Relaxed structures from a DFT study of the ligand transfer F* + SiCl2(CH3)2 → Cl* + SiFCl(CH3)2, which hands Cl to a top Zn atom (originally bonded to 5 F) on ZnF2(110)

They can include metastable forms and reference structures, such as a clean host or a free molecule. Learned potentials proposed many of the starting structures, and made any amorphous part.

A slab (96 F and 48 Zn atoms), relaxed in r2SCAN+rVV10 with the first 40 atoms held:
144
Lattice="13.2354 0 0 6.6177 12.4841 0 0 0 27.5" pbc="T T F"
F 0.038 0 6
F 6.654 0 6
F 6.655 3.121 6
F 13.273 3.121 6
F 6.655 6.242 6
F 13.272 6.242 6
F 6.656 9.364 6
F 13.272 9.363 6
F 4.474 1.561 6.997
F 11.092 1.561 6.997
F 4.474 4.682 6.997
F 11.091 4.682 6.997
F 4.474 7.803 6.997
F 11.091 7.803 6.997
F 11.091 10.924 6.997
F 17.709 10.924 6.997
Zn 6.56 1.561 7.133
Zn 13.178 1.561 7.133
Zn 6.56 4.682 7.133
Zn 13.178 4.682 7.133
Zn 6.56 7.803 7.133
Zn 13.178 7.803 7.133
Zn 6.56 10.924 7.133
Zn 13.178 10.924 7.133
F 2.024 1.561 7.246
F 8.642 1.561 7.245
F 8.642 4.682 7.246
F 15.259 4.682 7.246
F 8.642 7.803 7.246
F 15.259 7.803 7.245
F 8.642 10.924 7.246
F 15.259 10.924 7.246
Zn 3.267 0 7.311
Zn 9.885 0 7.311
Zn 3.267 3.121 7.311
Zn 9.884 3.121 7.311
Zn 9.884 6.242 7.311
Zn 16.502 6.242 7.311
Zn 9.884 9.363 7.311
Zn 16.502 9.363 7.311
F 6.462 0.001 8.56
F 13.08 0.001 8.561
F 6.463 3.122 8.561
F 13.08 3.122 8.561
F 6.462 6.243 8.561
F 13.08 6.243 8.56
F 6.463 9.364 8.561
F 13.08 9.364 8.561
F 3.409 0 9.265
F 10.026 0.001 9.265
F 3.408 3.122 9.265
F 10.026 3.122 9.265
F 3.409 6.243 9.265
F 10.026 6.242 9.265
F 10.026 9.364 9.265
F 16.643 9.364 9.265
F 1.325 1.561 10.44
F 7.943 1.561 10.44
F 7.943 4.682 10.44
F 14.561 4.683 10.44
F 7.943 7.803 10.441
F 14.56 7.803 10.44
F 7.943 10.925 10.441
F 14.56 10.924 10.44
Zn 0.003 0.001 10.561
Zn 6.621 0.001 10.561
Zn 3.312 1.561 10.559
Zn 9.93 1.561 10.559
Zn 6.622 3.122 10.561
Zn 13.239 3.122 10.561
Zn 3.312 4.682 10.559
Zn 9.93 4.682 10.56
Zn 6.62 6.243 10.561
Zn 13.238 6.243 10.561
Zn 9.93 7.803 10.559
Zn 16.547 7.803 10.559
Zn 6.621 9.364 10.562
Zn 13.239 9.364 10.561
Zn 9.93 10.924 10.559
Zn 16.547 10.924 10.559
F 5.299 1.562 10.681
F 11.917 1.561 10.68
F 5.299 4.682 10.681
F 11.917 4.682 10.681
F 5.299 7.803 10.681
F 11.917 7.803 10.681
F 11.917 10.924 10.681
F 18.535 10.924 10.681
F 3.218 0 11.854
F 9.835 0 11.854
F 3.216 3.122 11.854
F 9.834 3.121 11.854
F 9.835 6.243 11.854
F 16.453 6.243 11.854
F 9.834 9.364 11.854
F 16.452 9.364 11.854
F 0.159 0.001 12.561
F 6.777 0.001 12.561
F 6.779 3.122 12.562
F 13.397 3.122 12.56
F 6.778 6.242 12.561
F 13.396 6.243 12.561
F 6.779 9.364 12.562
F 13.396 9.363 12.561
Zn 3.361 0 13.807
Zn 9.978 0 13.807
Zn 3.354 3.121 13.807
Zn 9.974 3.121 13.807
Zn 3.361 6.242 13.807
Zn 9.977 6.242 13.807
Zn 9.975 9.363 13.807
Zn 16.592 9.363 13.807
F 4.601 1.563 13.879
F 11.219 1.561 13.877
F 4.601 4.681 13.878
F 11.219 4.68 13.876
F 4.602 7.804 13.877
F 11.219 7.803 13.878
F 11.219 10.922 13.878
F 17.836 10.923 13.88
Zn 6.682 1.561 13.99
Zn 13.3 1.56 13.988
Zn 6.683 4.681 13.99
Zn 13.299 4.682 13.989
Zn 6.683 7.803 13.99
Zn 13.3 7.802 13.99
Zn 6.683 10.923 13.991
Zn 13.301 10.923 13.989
F 2.151 1.559 14.121
F 8.769 1.56 14.123
F 8.769 4.683 14.124
F 15.386 4.683 14.122
F 8.768 7.802 14.122
F 15.387 7.801 14.123
F 8.769 10.925 14.122
F 15.386 10.925 14.121
F 6.588 0 15.124
F 13.211 0 15.125
F 6.594 3.121 15.124
F 13.211 3.12 15.123
F 6.591 6.242 15.124
F 13.206 6.242 15.124
F 6.593 9.362 15.125
F 13.213 9.363 15.124

A slab (2 C, 2 Cl, 96 F, 6 H, 1 Si and 48 Zn atoms), relaxed in r2SCAN+rVV10 with the first 40 atoms held:
155
Lattice="13.2354 0 0 6.6177 12.4841 0 0 0 27.5" pbc="T T F"
F 0.038 0 6
F 6.654 0 6
F 6.655 3.121 6
F 13.273 3.121 6
F 6.655 6.242 6
F 13.272 6.242 6
F 6.656 9.364 6
F 13.272 9.363 6
F 4.474 1.561 6.997
F 11.092 1.561 6.997
F 4.474 4.682 6.997
F 11.091 4.682 6.997
F 4.474 7.803 6.997
F 11.091 7.803 6.997
F 11.091 10.924 6.997
F 17.709 10.924 6.997
Zn 6.56 1.561 7.133
Zn 13.178 1.561 7.133
Zn 6.56 4.682 7.133
Zn 13.178 4.682 7.133
Zn 6.56 7.803 7.133
Zn 13.178 7.803 7.133
Zn 6.56 10.924 7.133
Zn 13.178 10.924 7.133
F 2.024 1.561 7.246
F 8.642 1.561 7.245
F 8.642 4.682 7.246
F 15.259 4.682 7.246
F 8.642 7.803 7.246
F 15.259 7.803 7.245
F 8.642 10.924 7.246
F 15.259 10.924 7.246
Zn 3.267 0 7.311
Zn 9.885 0 7.311
Zn 3.267 3.121 7.311
Zn 9.884 3.121 7.311
Zn 9.884 6.242 7.311
Zn 16.502 6.242 7.311
Zn 9.884 9.363 7.311
Zn 16.502 9.363 7.311
F 6.463 0.002 8.559
F 13.08 0.001 8.559
F 6.464 3.124 8.558
F 13.082 3.122 8.56
F 6.463 6.241 8.559
F 13.082 6.243 8.56
F 6.463 9.362 8.56
F 13.081 9.363 8.559
F 3.406 0.002 9.261
F 10.021 0.016 9.262
F 3.405 3.121 9.264
F 10.01 3.138 9.279
F 3.405 6.244 9.264
F 10.01 6.226 9.279
F 10.021 9.348 9.263
F 16.641 9.362 9.261
F 1.325 1.559 10.441
F 14.56 4.682 10.441
F 14.56 7.805 10.441
F 7.938 10.927 10.438
F 14.556 10.922 10.438
F 7.935 1.56 10.455
F 7.936 4.682 10.48
F 7.935 7.803 10.456
Zn 9.927 10.923 10.538
Zn 16.545 10.925 10.538
Zn 13.233 0.001 10.56
Zn 3.309 1.561 10.556
Zn 9.926 1.578 10.574
Zn 6.616 3.119 10.552
Zn 13.234 3.121 10.557
Zn 3.308 4.682 10.552
Zn 9.927 4.682 10.626
Zn 6.615 6.245 10.552
Zn 13.233 6.243 10.557
Zn 9.926 7.786 10.574
Zn 16.544 7.803 10.556
Zn 6.618 9.366 10.561
Zn 13.234 9.363 10.56
Zn 13.236 12.482 10.56
F 5.293 1.557 10.669
F 11.917 1.561 10.68
F 5.293 4.682 10.669
F 11.919 4.682 10.687
F 5.293 7.808 10.67
F 11.917 7.803 10.68
F 11.914 10.923 10.671
F 18.532 10.925 10.671
F 3.223 0 11.85
F 9.831 9.38 11.831
F 16.458 9.364 11.849
F 16.45 12.468 11.831
F 3.225 3.123 11.854
F 9.839 3.105 11.898
F 16.461 6.242 11.854
F 9.84 6.259 11.898
F 6.716 3.109 12.556
F 13.421 3.111 12.555
F 6.714 6.255 12.556
F 13.42 6.253 12.555
F 6.746 9.376 12.567
F 13.4 9.372 12.563
F 6.78 12.476 12.564
F 13.363 12.473 12.566
Zn 3.36 0.009 13.797
F 11.23 1.516 13.841
Zn 3.342 3.124 13.801
F 11.242 4.681 13.77
Zn 3.348 6.241 13.801
F 11.229 7.849 13.841
Zn 9.97 9.382 13.775
Zn 16.591 9.356 13.797
Zn 16.591 12.466 13.775
F 4.598 1.573 13.913
Zn 9.985 3.114 13.892
F 4.594 4.681 13.915
Zn 6.676 4.682 13.924
Zn 9.987 6.25 13.891
F 4.599 7.794 13.913
F 11.218 10.937 13.893
F 17.835 10.909 13.896
F 8.744 1.514 14.041
Zn 6.682 1.559 13.985
Zn 13.293 1.555 13.976
F 8.734 4.682 14.032
Zn 13.286 4.682 13.96
Zn 6.682 7.806 13.985
F 8.744 7.848 14.04
Zn 13.293 7.808 13.977
Zn 6.68 10.922 13.996
Zn 13.298 10.926 13.995
F 2.146 1.559 14.124
F 15.378 4.683 14.123
F 15.382 7.803 14.124
F 8.764 10.938 14.123
F 15.38 10.912 14.121
F 6.591 0.005 15.14
F 13.213 0.001 15.136
F 6.633 3.138 15.124
F 13.221 3.123 15.116
F 6.63 6.226 15.124
F 13.218 6.241 15.117
F 6.598 9.359 15.141
F 13.216 9.363 15.135
Cl 10.247 2.997 16.421
Cl 10.246 6.367 16.421
H 7.313 4.677 16.772
Si 9.649 4.682 17.506
C 7.834 4.682 17.728
H 7.535 3.794 18.29
H 7.533 5.574 18.282
H 11.744 4.681 18.775
C 10.683 4.684 19.029
H 10.466 3.799 19.631
H 10.469 5.572 19.628

A slab (2 C, 2 Cl, 96 F, 6 H, 1 Si and 48 Zn atoms), relaxed in r2SCAN+rVV10 with the first 40 atoms held:
155
Lattice="13.2354 0 0 6.6177 12.4841 0 0 0 27.5" pbc="T T F"
F 0.038 0 6
F 6.654 0 6
F 6.655 3.121 6
F 13.273 3.121 6
F 6.655 6.242 6
F 13.272 6.242 6
F 6.656 9.364 6
F 13.272 9.363 6
F 4.474 1.561 6.997
F 11.092 1.561 6.997
F 4.474 4.682 6.997
F 11.091 4.682 6.997
F 4.474 7.803 6.997
F 11.091 7.803 6.997
F 11.091 10.924 6.997
F 17.709 10.924 6.997
Zn 6.56 1.561 7.133
Zn 13.178 1.561 7.133
Zn 6.56 4.682 7.133
Zn 13.178 4.682 7.133
Zn 6.56 7.803 7.133
Zn 13.178 7.803 7.133
Zn 6.56 10.924 7.133
Zn 13.178 10.924 7.133
F 2.024 1.561 7.246
F 8.642 1.561 7.245
F 8.642 4.682 7.246
F 15.259 4.682 7.246
F 8.642 7.803 7.246
F 15.259 7.803 7.245
F 8.642 10.924 7.246
F 15.259 10.924 7.246
Zn 3.267 0 7.311
Zn 9.885 0 7.311
Zn 3.267 3.121 7.311
Zn 9.884 3.121 7.311
Zn 9.884 6.242 7.311
Zn 16.502 6.242 7.311
Zn 9.884 9.363 7.311
Zn 16.502 9.363 7.311
F 6.459 0 8.559
F 13.077 0.001 8.559
F 6.461 3.124 8.558
F 13.079 3.121 8.559
F 6.46 6.242 8.556
F 13.08 6.242 8.56
F 6.461 9.361 8.557
F 13.079 9.363 8.558
F 3.413 0.001 9.261
F 10.031 0 9.261
F 3.412 3.117 9.264
F 10.022 3.146 9.268
F 3.414 6.242 9.263
F 10.015 6.242 9.284
F 10.023 9.338 9.268
F 16.648 9.366 9.264
F 1.327 1.559 10.435
F 7.939 1.557 10.426
F 14.564 4.677 10.43
F 14.564 7.806 10.429
F 7.939 10.927 10.427
F 14.563 10.925 10.433
Zn 9.93 1.568 10.534
F 7.939 4.685 10.459
Zn 6.618 6.242 10.547
F 7.939 7.799 10.459
Zn 9.93 10.917 10.533
Zn 0.004 0.002 10.56
Zn 3.313 1.558 10.559
Zn 6.623 3.118 10.552
Zn 13.238 3.121 10.556
Zn 3.312 4.679 10.553
Zn 9.929 4.703 10.612
Zn 13.24 6.242 10.555
Zn 9.929 7.78 10.612
Zn 16.548 7.804 10.554
Zn 6.623 9.366 10.55
Zn 13.238 9.363 10.555
Zn 16.548 10.925 10.558
Zn 13.239 12.482 10.56
F 5.299 1.557 10.681
F 11.918 1.561 10.679
F 5.299 4.678 10.677
F 11.92 4.682 10.689
F 5.299 7.806 10.677
F 11.92 7.802 10.689
F 11.919 10.924 10.678
F 18.535 10.927 10.68
F 9.831 0.005 11.846
F 9.818 3.098 11.841
F 16.457 6.242 11.849
F 9.818 9.386 11.84
F 9.831 12.479 11.846
F 3.225 3.122 11.854
F 9.83 6.241 11.938
F 16.461 9.362 11.854
F 13.442 6.241 12.544
F 6.788 0.002 12.564
F 6.764 3.107 12.555
F 13.42 3.104 12.556
F 6.743 6.242 12.552
F 6.763 9.377 12.555
F 13.421 9.379 12.553
F 6.787 12.482 12.564
Zn 3.352 0.004 13.794
Zn 3.374 3.123 13.803
Zn 9.997 3.11 13.788
F 11.243 4.646 13.78
Zn 3.336 6.242 13.797
F 11.243 7.838 13.774
Zn 9.996 9.374 13.786
Zn 16.606 9.36 13.803
Zn 16.588 12.479 13.794
F 11.227 1.541 13.877
F 4.608 1.56 13.879
F 4.607 4.697 13.893
Zn 6.689 4.68 13.94
F 4.606 7.786 13.893
Zn 6.688 7.805 13.938
F 11.226 10.943 13.874
F 17.842 10.924 13.881
Zn 6.69 1.561 13.989
Zn 13.307 1.558 13.991
Zn 13.298 4.672 13.962
Zn 9.991 6.242 13.968
Zn 13.297 7.81 13.961
Zn 6.688 10.923 13.987
Zn 13.306 10.927 13.99
F 2.159 1.566 14.13
F 8.773 1.558 14.135
F 8.756 4.631 14.087
F 15.391 4.671 14.125
F 15.389 7.813 14.125
F 8.755 7.852 14.084
F 8.773 10.924 14.135
F 15.393 10.918 14.128
F 6.608 0.004 15.131
F 6.573 3.136 15.119
F 13.202 3.122 15.12
F 6.67 6.242 15.116
F 13.23 6.242 15.091
F 6.571 9.348 15.117
F 13.2 9.362 15.117
F 19.848 12.48 15.132
Cl 10.482 6.259 16.396
H 7.52 4.572 16.745
H 7.489 7.911 16.743
C 8.016 4.668 17.71
C 7.995 7.83 17.705
H 8.692 3.824 17.849
H 8.659 8.687 17.83
Si 8.926 6.256 17.855
H 7.253 4.621 18.491
H 7.238 7.873 18.493
Cl 9.988 6.266 19.612

A slab (2 C, 2 Cl, 96 F, 6 H, 1 Si and 48 Zn atoms), relaxed in r2SCAN+rVV10 with the first 40 atoms held:
155
Lattice="13.2354 0 0 6.6177 12.4841 0 0 0 27.5" pbc="T T F"
F 0.038 0 6
F 6.654 0 6
F 6.655 3.121 6
F 13.273 3.121 6
F 6.655 6.242 6
F 13.272 6.242 6
F 6.656 9.364 6
F 13.272 9.363 6
F 4.474 1.561 6.997
F 11.092 1.561 6.997
F 4.474 4.682 6.997
F 11.091 4.682 6.997
F 4.474 7.803 6.997
F 11.091 7.803 6.997
F 11.091 10.924 6.997
F 17.709 10.924 6.997
Zn 6.56 1.561 7.133
Zn 13.178 1.561 7.133
Zn 6.56 4.682 7.133
Zn 13.178 4.682 7.133
Zn 6.56 7.803 7.133
Zn 13.178 7.803 7.133
Zn 6.56 10.924 7.133
Zn 13.178 10.924 7.133
F 2.024 1.561 7.246
F 8.642 1.561 7.245
F 8.642 4.682 7.246
F 15.259 4.682 7.246
F 8.642 7.803 7.246
F 15.259 7.803 7.245
F 8.642 10.924 7.246
F 15.259 10.924 7.246
Zn 3.267 0 7.311
Zn 9.885 0 7.311
Zn 3.267 3.121 7.311
Zn 9.884 3.121 7.311
Zn 9.884 6.242 7.311
Zn 16.502 6.242 7.311
Zn 9.884 9.363 7.311
Zn 16.502 9.363 7.311
F 6.465 -0.001 8.559
F 13.082 0.001 8.559
F 6.467 3.123 8.56
F 13.083 3.122 8.558
F 6.466 6.242 8.561
F 13.081 6.242 8.557
F 6.467 9.362 8.56
F 13.083 9.362 8.558
F 3.404 0.002 9.261
F 3.397 3.118 9.265
F 10.017 3.147 9.267
F 3.397 6.242 9.264
F 10.01 6.242 9.283
F 10.018 9.338 9.267
F 16.632 9.366 9.265
F 16.639 12.482 9.261
F 1.323 1.56 10.446
F 7.938 1.559 10.439
F 14.556 4.681 10.448
F 14.556 7.803 10.449
F 7.938 10.926 10.438
F 14.558 10.924 10.447
Zn 9.928 1.565 10.532
F 7.939 4.687 10.477
F 7.939 7.798 10.475
Zn 9.929 10.919 10.534
Zn 6.618 0.002 10.561
Zn 3.309 1.56 10.562
Zn 6.618 3.121 10.56
Zn 13.232 3.118 10.553
Zn 3.307 4.68 10.554
Zn 9.926 4.704 10.611
Zn 6.609 6.242 10.56
Zn 13.231 6.242 10.551
Zn 9.926 7.782 10.609
Zn 16.542 7.804 10.555
Zn 6.619 9.364 10.559
Zn 13.232 9.366 10.553
Zn 16.545 10.925 10.562
Zn 6.618 12.483 10.561
F 5.293 1.557 10.669
F 11.917 1.557 10.666
F 5.29 4.675 10.66
F 11.92 4.682 10.683
F 5.29 7.81 10.661
F 11.92 7.803 10.683
F 11.917 10.927 10.666
F 18.529 10.927 10.669
F 9.837 0.006 11.847
F 9.849 3.096 11.837
F 9.851 9.388 11.839
F 9.839 12.479 11.849
F 3.219 3.123 11.857
F 9.887 6.244 11.937
F 16.459 6.241 11.852
F 16.454 9.361 11.858
F 0.145 0.003 12.567
F 6.728 3.099 12.558
F 13.389 3.11 12.557
F 6.689 6.243 12.556
F 13.397 6.243 12.557
F 6.734 9.386 12.557
F 13.385 9.374 12.558
F 13.38 12.481 12.567
Zn 3.351 0.003 13.799
Zn 3.348 3.123 13.808
Zn 9.962 3.107 13.787
Zn 3.355 6.241 13.801
Zn 9.963 9.377 13.789
Zn 16.587 9.36 13.808
Zn 16.586 12.48 13.797
F 4.59 1.56 13.898
F 11.215 1.555 13.901
F 11.224 4.639 13.88
F 4.587 4.679 13.915
Zn 13.286 4.678 13.946
F 4.586 7.802 13.911
F 11.224 7.845 13.89
Zn 13.288 7.806 13.946
F 11.215 10.929 13.904
F 17.826 10.926 13.892
Zn 6.672 1.558 13.996
Zn 13.293 1.559 13.99
F 8.729 4.636 13.975
Zn 6.675 4.678 13.977
Zn 9.986 6.242 13.968
Zn 6.675 7.806 13.975
F 8.729 7.849 13.981
Zn 6.672 10.925 13.996
Zn 13.294 10.925 13.99
F 8.757 1.545 14.115
F 2.141 1.565 14.118
F 15.368 4.69 14.113
F 15.369 7.794 14.111
F 8.757 10.938 14.119
F 15.378 10.917 14.118
F 13.209 0.005 15.136
F 6.594 3.121 15.129
F 13.239 3.133 15.125
F 6.63 6.243 15.117
F 13.173 6.242 15.116
F 6.576 9.362 15.125
F 13.243 9.352 15.125
F 13.211 12.479 15.136
Cl 9.672 6.231 16.429
H 12.695 4.613 16.884
H 12.619 7.934 16.866
C 12.134 4.675 17.815
C 12.097 7.834 17.817
H 11.468 3.813 17.883
Si 11.188 6.244 17.932
H 11.416 8.678 17.936
H 12.837 4.623 18.65
H 12.833 7.881 18.624
Cl 10.069 6.228 19.653

A slab (1 Cl, 95 F and 48 Zn atoms), relaxed in r2SCAN+rVV10 with the first 40 atoms held:
144
Lattice="13.2354 0 0 6.6177 12.4841 0 0 0 27.5" pbc="T T F"
F 0.038 0 6
F 6.654 0 6
F 6.655 3.121 6
F 13.273 3.121 6
F 6.655 6.242 6
F 13.272 6.242 6
F 6.656 9.364 6
F 13.272 9.363 6
F 4.474 1.561 6.997
F 11.092 1.561 6.997
F 4.474 4.682 6.997
F 11.091 4.682 6.997
F 4.474 7.803 6.997
F 11.091 7.803 6.997
F 11.091 10.924 6.997
F 17.709 10.924 6.997
Zn 6.56 1.561 7.133
Zn 13.178 1.561 7.133
Zn 6.56 4.682 7.133
Zn 13.178 4.682 7.133
Zn 6.56 7.803 7.133
Zn 13.178 7.803 7.133
Zn 6.56 10.924 7.133
Zn 13.178 10.924 7.133
F 2.024 1.561 7.246
F 8.642 1.561 7.245
F 8.642 4.682 7.246
F 15.259 4.682 7.246
F 8.642 7.803 7.246
F 15.259 7.803 7.245
F 8.642 10.924 7.246
F 15.259 10.924 7.246
Zn 3.267 0 7.311
Zn 9.885 0 7.311
Zn 3.267 3.121 7.311
Zn 9.884 3.121 7.311
Zn 9.884 6.242 7.311
Zn 16.502 6.242 7.311
Zn 9.884 9.363 7.311
Zn 16.502 9.363 7.311
F 13.056 0.005 8.555
F 6.456 3.123 8.56
F 13.089 3.124 8.557
F 6.446 6.242 8.558
F 13.091 6.243 8.559
F 6.456 9.361 8.56
F 13.089 9.36 8.557
F 13.056 12.479 8.555
F 3.43 0.014 9.26
F 3.404 3.129 9.268
F 10.046 3.14 9.262
F 3.411 6.242 9.268
F 10.04 6.242 9.279
F 10.047 9.345 9.263
F 16.64 9.355 9.268
F 16.666 12.471 9.26
F 1.329 1.549 10.408
F 7.929 1.543 10.39
F 7.946 4.695 10.424
F 7.946 7.789 10.423
F 7.929 10.941 10.389
F 14.565 10.936 10.408
Zn 9.922 1.551 10.525
Zn 13.252 3.114 10.544
F 14.566 4.697 10.459
F 14.566 7.788 10.46
Zn 13.252 9.371 10.544
Zn 9.922 10.934 10.524
Zn 6.607 0 10.552
Zn 13.225 0 10.552
Zn 3.314 1.572 10.565
Zn 6.643 3.126 10.56
Zn 3.323 4.686 10.563
Zn 9.94 4.693 10.605
Zn 6.628 6.242 10.561
Zn 13.242 6.242 10.558
Zn 9.939 7.791 10.605
Zn 16.559 7.798 10.563
Zn 6.643 9.359 10.56
Zn 16.55 10.912 10.565
F 5.301 1.578 10.699
F 11.914 1.567 10.691
F 5.308 4.681 10.695
F 11.939 4.682 10.682
F 5.308 7.804 10.695
F 11.94 7.802 10.683
F 11.914 10.917 10.691
F 18.537 10.906 10.698
F 3.21 0.01 11.844
F 9.703 3.074 11.803
F 9.705 9.411 11.803
F 16.443 12.475 11.843
F 3.208 3.135 11.865
F 9.836 6.242 11.903
F 16.471 6.242 11.87
F 16.441 9.349 11.864
F 13.509 3.065 12.531
F 13.507 9.422 12.532
F 6.779 0.018 12.554
F 6.825 3.148 12.567
F 6.786 6.241 12.577
F 13.438 6.242 12.628
F 6.827 9.334 12.567
F 6.781 12.467 12.553
F 11.273 4.487 13.422
F 11.273 7.999 13.425
Zn 3.389 0.023 13.794
F 11.217 1.552 13.832
Zn 3.315 3.145 13.819
Zn 9.911 3.093 13.751
Zn 3.397 6.241 13.819
Zn 16.55 9.338 13.818
Zn 9.909 9.392 13.752
F 11.215 10.933 13.842
Zn 16.627 12.461 13.793
F 4.606 1.603 13.868
Zn 13.253 4.614 13.901
F 4.591 4.664 13.932
Zn 10.289 6.242 13.882
F 4.59 7.819 13.931
Zn 13.254 7.869 13.9
F 17.842 10.88 13.86
Zn 13.296 1.528 13.972
Zn 6.683 1.578 13.984
Zn 6.769 4.699 13.999
Zn 6.766 7.785 13.999
Zn 6.681 10.906 13.984
Zn 13.297 10.956 13.975
F 8.767 1.516 14.123
F 2.156 1.561 14.148
F 8.763 10.968 14.119
F 8.906 4.737 14.202
F 15.33 4.73 14.152
F 8.905 7.748 14.202
F 15.33 7.752 14.15
F 15.395 10.923 14.152
F 6.553 0.019 15.119
F 6.679 3.14 15.121
F 13.209 3.105 15.095
F 6.593 6.242 15.133
F 6.674 9.345 15.121
F 13.215 9.378 15.095
F 19.779 12.467 15.117
Cl 12.307 6.243 15.442
